Relaxed structures: Al3AuO6

Hydrostatic pressure was applied to Al3AuO6. The atoms and the lattice relaxed at each pressure.

Al3AuO6 (P-1), relaxed in HSE06 (VASP):
{"group": "P-1", "cell": {"a": 2.973, "b": 5.041, "c": 6.898, "alpha": 81.23, "beta": 87.16, "gamma": 78.39}, "sites": [["Al", "1b", 0, 0, 0.5], ["Al", "2i", 0.3657, 0.5006, 0.7094], ["Au", "1a", 0, 0, 0], ["O", "2i", 0.083, 0.8416, 0.7551], ["O", "2i", 0.1153, 0.6333, 0.1605], ["O", "2i", 0.423, 0.2646, 0.5222]]}

Al3AuO6 (P-1), relaxed in r2SCAN (VASP):
{"group": "P-1", "cell": {"a": 2.968, "b": 5.043, "c": 6.927, "alpha": 81.4, "beta": 87.25, "gamma": 78.67}, "sites": [["Al", "1b", 0, 0, 0.5], ["Al", "2i", 0.3688, 0.5009, 0.7094], ["Au", "1a", 0, 0, 0], ["O", "2i", 0.0853, 0.8416, 0.7535], ["O", "2i", 0.1134, 0.63, 0.1603], ["O", "2i", 0.4237, 0.264, 0.523]]}

Al3AuO6 (P-1), at 2 GPa, relaxed in HSE06 (VASP):
{"group": "P-1", "cell": {"a": 2.958, "b": 5.027, "c": 6.882, "alpha": 81.27, "beta": 87.09, "gamma": 78.43}, "sites": [["Al", "1b", 0, 0, 0.5], ["Al", "2i", 0.3639, 0.501, 0.7095], ["Au", "1a", 0, 0, 0], ["O", "2i", 0.0803, 0.842, 0.7549], ["O", "2i", 0.1176, 0.6326, 0.1596], ["O", "2i", 0.4206, 0.2648, 0.5222]]}

Al3AuO6 (P-1), at 2 GPa, relaxed in PBEsol (VASP):
{"group": "P-1", "cell": {"a": 2.955, "b": 5.031, "c": 6.908, "alpha": 81.49, "beta": 87.24, "gamma": 78.98}, "sites": [["Al", "1b", 0, 0, 0.5], ["Al", "2i", 0.3698, 0.5013, 0.7104], ["Au", "1a", 0, 0, 0], ["O", "2i", 0.0824, 0.8421, 0.7544], ["O", "2i", 0.1129, 0.6307, 0.1574], ["O", "2i", 0.4206, 0.2644, 0.5224]]}

Al3AuO6 (P-1), at 4 GPa, relaxed in HSE06 (VASP):
{"group": "P-1", "cell": {"a": 2.943, "b": 5.013, "c": 6.867, "alpha": 81.31, "beta": 87.0, "gamma": 78.45}, "sites": [["Al", "1b", 0, 0, 0.5], ["Al", "2i", 0.362, 0.5014, 0.7096], ["Au", "1a", 0, 0, 0], ["O", "2i", 0.0776, 0.8424, 0.7548], ["O", "2i", 0.1199, 0.632, 0.1587], ["O", "2i", 0.4184, 0.2651, 0.5222]]}

Al3AuO6 (P-1), at 4 GPa, relaxed in PBEsol (VASP):
{"group": "P-1", "cell": {"a": 2.94, "b": 5.017, "c": 6.892, "alpha": 81.53, "beta": 87.14, "gamma": 78.99}, "sites": [["Al", "1b", 0, 0, 0.5], ["Al", "2i", 0.3681, 0.5017, 0.7105], ["Au", "1a", 0, 0, 0], ["O", "2i", 0.0792, 0.8426, 0.7543], ["O", "2i", 0.1151, 0.6301, 0.1564], ["O", "2i", 0.4186, 0.2646, 0.5225]]}

Al3AuO6 (P-1), at 4 GPa, relaxed in r2SCAN (VASP):
{"group": "P-1", "cell": {"a": 2.939, "b": 5.014, "c": 6.894, "alpha": 81.48, "beta": 87.13, "gamma": 78.72}, "sites": [["Al", "1b", 0, 0, 0.5], ["Al", "2i", 0.3657, 0.5017, 0.7096], ["Au", "1a", 0, 0, 0], ["O", "2i", 0.0808, 0.8425, 0.7532], ["O", "2i", 0.1173, 0.6288, 0.1585], ["O", "2i", 0.4195, 0.2645, 0.523]]}

Al3AuO6 (P-1), at 6 GPa, relaxed in HSE06 (VASP):
{"group": "P-1", "cell": {"a": 2.929, "b": 5.0, "c": 6.853, "alpha": 81.33, "beta": 86.9, "gamma": 78.44}, "sites": [["Al", "1b", 0, 0, 0.5], ["Al", "2i", 0.3601, 0.5017, 0.7096], ["Au", "1a", 0, 0, 0], ["O", "2i", 0.0748, 0.8429, 0.7546], ["O", "2i", 0.1224, 0.6314, 0.1578], ["O", "2i", 0.4164, 0.2653, 0.5223]]}

Al3AuO6 (P-1), at 6 GPa, relaxed in PBEsol (VASP):
{"group": "P-1", "cell": {"a": 2.925, "b": 5.004, "c": 6.877, "alpha": 81.54, "beta": 86.89, "gamma": 78.95}, "sites": [["Al", "1b", 0, 0, 0.5], ["Al", "2i", 0.3656, 0.5022, 0.7107], ["Au", "1a", 0, 0, 0], ["O", "2i", 0.0732, 0.8429, 0.7542], ["O", "2i", 0.1189, 0.6294, 0.1552], ["O", "2i", 0.4165, 0.2649, 0.5226]]}

Al3AuO6 (P-1), at 6 GPa, relaxed in r2SCAN (VASP):
{"group": "P-1", "cell": {"a": 2.925, "b": 5.001, "c": 6.879, "alpha": 81.49, "beta": 86.92, "gamma": 78.71}, "sites": [["Al", "1b", 0, 0, 0.5], ["Al", "2i", 0.3632, 0.502, 0.7097], ["Au", "1a", 0, 0, 0], ["O", "2i", 0.0763, 0.8428, 0.7531], ["O", "2i", 0.1209, 0.6282, 0.1575], ["O", "2i", 0.4175, 0.2647, 0.5231]]}
